Relaxed surfaces of TiVO4 (I41md)

Miller indices refer to the conventional cell with roughly a = 6.4 Å, c = 5.9 Å. A slab's termination, or an adsorbate's site, needn't be the most stable one. Unless it was free, the lattice is the bulk crystal's, which may come from another functional.

A (100) slab with H added as an adsorbate (HO24Ti6V6, net moment 7 μB), relaxed in r2SCAN+U with the first 12 atoms held:
37
Lattice="5.9364 0 0 0 6.4008 0 0 0 23.7206" pbc="T T F"
O 4.36 6.382 6.097
O 1.596 0.001 6.165
O 0.03 4.419 7.142
V 2.997 6.357 7.075
O 0.064 1.927 7.183
O 2.961 1.966 7.215
O 2.919 4.473 7.272
Ti 5.895 6.396 7.394
Ti 1.487 3.171 7.525
V 4.462 3.201 7.483
O 4.45 6.399 8.607
O 1.407 6.389 8.726
O 1.487 3.205 9.345
O 4.414 3.22 9.323
V 1.445 6.398 10.506
Ti 4.423 0 10.622
O 2.939 1.264 10.618
O 5.895 1.252 10.644
Ti 3.029 3.198 10.585
V 5.922 3.186 10.64
O 2.94 5.133 10.684
O 5.899 5.142 10.676
O 4.433 3.173 11.945
O 1.505 3.168 11.957
O 1.429 0.061 12.631
O 4.445 0.06 12.682
Ti 1.575 3.287 13.698
Ti 0.023 6.295 13.735
V 4.42 3.246 13.764
O 2.924 4.533 13.983
O 2.954 2.023 14.138
O 0.027 4.414 14.109
V 2.981 0.059 14.249
O 0.06 1.938 14.314
O 1.585 0.009 15.177
O 4.337 0.03 15.208
H 0.066 1.811 15.274

A (100) slab with H added as an adsorbate (HO24Ti6V6, net moment 7 μB), relaxed in r2SCAN+U with the first 12 atoms held:
37
Lattice="5.9364 0 0 0 6.4008 0 0 0 23.7206" pbc="T T F"
O 4.36 6.382 6.097
O 1.596 0.001 6.165
O 0.03 4.419 7.142
V 2.997 6.357 7.075
O 0.064 1.927 7.183
O 2.961 1.966 7.215
O 2.919 4.473 7.272
Ti 5.895 6.396 7.394
Ti 1.487 3.171 7.525
V 4.462 3.201 7.483
O 4.45 6.399 8.607
O 1.407 6.389 8.726
O 1.439 3.219 9.348
O 4.433 3.229 9.334
O 2.954 1.303 10.531
V 1.455 0.048 10.631
Ti 4.386 0.113 10.596
O 5.886 1.342 10.607
Ti 2.967 3.285 10.569
V 5.867 3.277 10.606
O 2.97 5.156 10.611
O 5.901 5.08 10.652
O 1.473 3.175 11.878
O 4.379 3.177 11.891
O 1.501 0.073 12.452
O 4.375 0.112 12.585
V 4.439 3.283 13.725
Ti 1.362 3.363 13.651
O 0.01 4.562 13.874
Ti 5.722 0.135 13.954
O 2.909 4.413 14.046
V 2.821 6.344 13.985
O 5.931 2.099 14.134
O 2.868 2.007 14.253
O 1.473 0.006 15.012
O 4.355 0.019 15.079
H 2.9 1.932 15.218

A (100) slab with H added as an adsorbate (HO24Ti6V6, net moment 7 μB), relaxed in r2SCAN+U with the first 12 atoms held:
37
Lattice="5.9364 0 0 0 6.4008 0 0 0 23.7206" pbc="T T F"
O 4.36 6.382 6.097
O 1.596 0.001 6.165
O 0.03 4.419 7.142
V 2.997 6.357 7.075
O 0.064 1.927 7.183
O 2.961 1.966 7.215
O 2.919 4.473 7.272
Ti 5.895 6.396 7.394
Ti 1.487 3.171 7.525
V 4.462 3.201 7.483
O 4.45 6.399 8.607
O 1.407 6.389 8.726
O 1.463 3.183 9.336
O 4.432 3.197 9.33
V 1.485 0.025 10.563
Ti 4.423 0.076 10.604
O 2.959 1.268 10.599
O 5.899 1.31 10.603
Ti 2.977 3.262 10.616
V 5.889 3.266 10.604
O 2.966 5.148 10.59
O 5.917 5.074 10.593
O 1.469 3.193 11.853
O 4.425 3.201 11.877
O 1.421 6.393 12.484
O 4.458 6.361 12.578
Ti 0.031 0.007 13.746
Ti 1.485 3.162 13.682
V 4.433 3.218 13.746
O 0.042 1.932 13.992
O 2.936 1.964 14.005
O 2.872 4.444 14.024
O 0.027 4.428 14.073
V 3.112 6.385 14.081
O 4.409 0.022 15.105
O 1.489 6.399 15.189
H 1.425 5.584 15.697

A (100) slab with H added as an adsorbate (HO24Ti6V6, net moment 7 μB), relaxed in r2SCAN+U with the first 12 atoms held:
37
Lattice="5.9364 0 0 0 6.4008 0 0 0 23.7206" pbc="T T F"
O 4.36 6.382 6.097
O 1.596 0.001 6.165
O 0.03 4.419 7.142
V 2.997 6.357 7.075
O 0.064 1.927 7.183
O 2.961 1.966 7.215
O 2.919 4.473 7.272
Ti 5.895 6.396 7.394
Ti 1.487 3.171 7.525
V 4.462 3.201 7.483
O 4.45 6.399 8.607
O 1.407 6.389 8.726
O 1.481 3.191 9.333
O 4.421 3.208 9.344
V 1.443 6.397 10.525
O 2.941 1.269 10.626
O 5.89 1.252 10.647
Ti 2.947 3.192 10.55
V 5.905 3.19 10.64
O 2.934 5.12 10.643
Ti 4.429 6.392 10.644
O 5.897 5.136 10.663
O 1.484 3.183 11.933
O 4.398 3.187 11.975
O 1.433 0.033 12.6
O 4.414 0.004 12.642
Ti 1.471 3.199 13.721
V 4.416 3.215 13.688
Ti 5.9 6.399 13.757
O 2.954 4.417 14.045
O 5.902 4.429 14.03
V 2.831 0.009 14.103
O 2.964 2.003 14.101
O 5.894 1.992 14.092
O 1.515 6.39 15.117
O 4.431 6.386 15.242
H 4.493 0.764 15.804

A (100) slab with H added as an adsorbate (HO24Ti6V6, net moment 7 μB), relaxed in r2SCAN+U with the first 12 atoms held:
37
Lattice="5.9364 0 0 0 6.4008 0 0 0 23.7206" pbc="T T F"
O 4.36 6.382 6.097
O 1.596 0.001 6.165
O 0.03 4.419 7.142
V 2.997 6.357 7.075
O 0.064 1.927 7.183
O 2.961 1.966 7.215
O 2.919 4.473 7.272
Ti 5.895 6.396 7.394
Ti 1.487 3.171 7.525
V 4.462 3.201 7.483
O 4.45 6.399 8.607
O 1.407 6.389 8.726
O 1.481 3.178 9.332
O 4.419 3.197 9.342
V 1.443 6.388 10.532
O 2.943 1.264 10.642
Ti 2.943 3.187 10.554
V 5.902 3.186 10.637
O 2.937 5.115 10.628
O 5.896 5.129 10.638
Ti 4.43 6.384 10.631
O 5.89 1.248 10.656
O 1.482 3.196 11.921
O 4.401 3.203 11.984
O 4.437 6.347 12.637
O 1.43 6.384 12.594
Ti 1.466 3.16 13.714
V 4.408 3.182 13.696
Ti 0.031 6.38 13.75
O 2.946 1.963 14.049
O 5.896 1.957 14.031
O 2.934 4.382 14.104
O 5.909 4.393 14.089
V 3.104 6.37 14.135
O 1.454 0.001 15.23
O 4.376 6.393 15.172
H 1.37 5.666 15.843
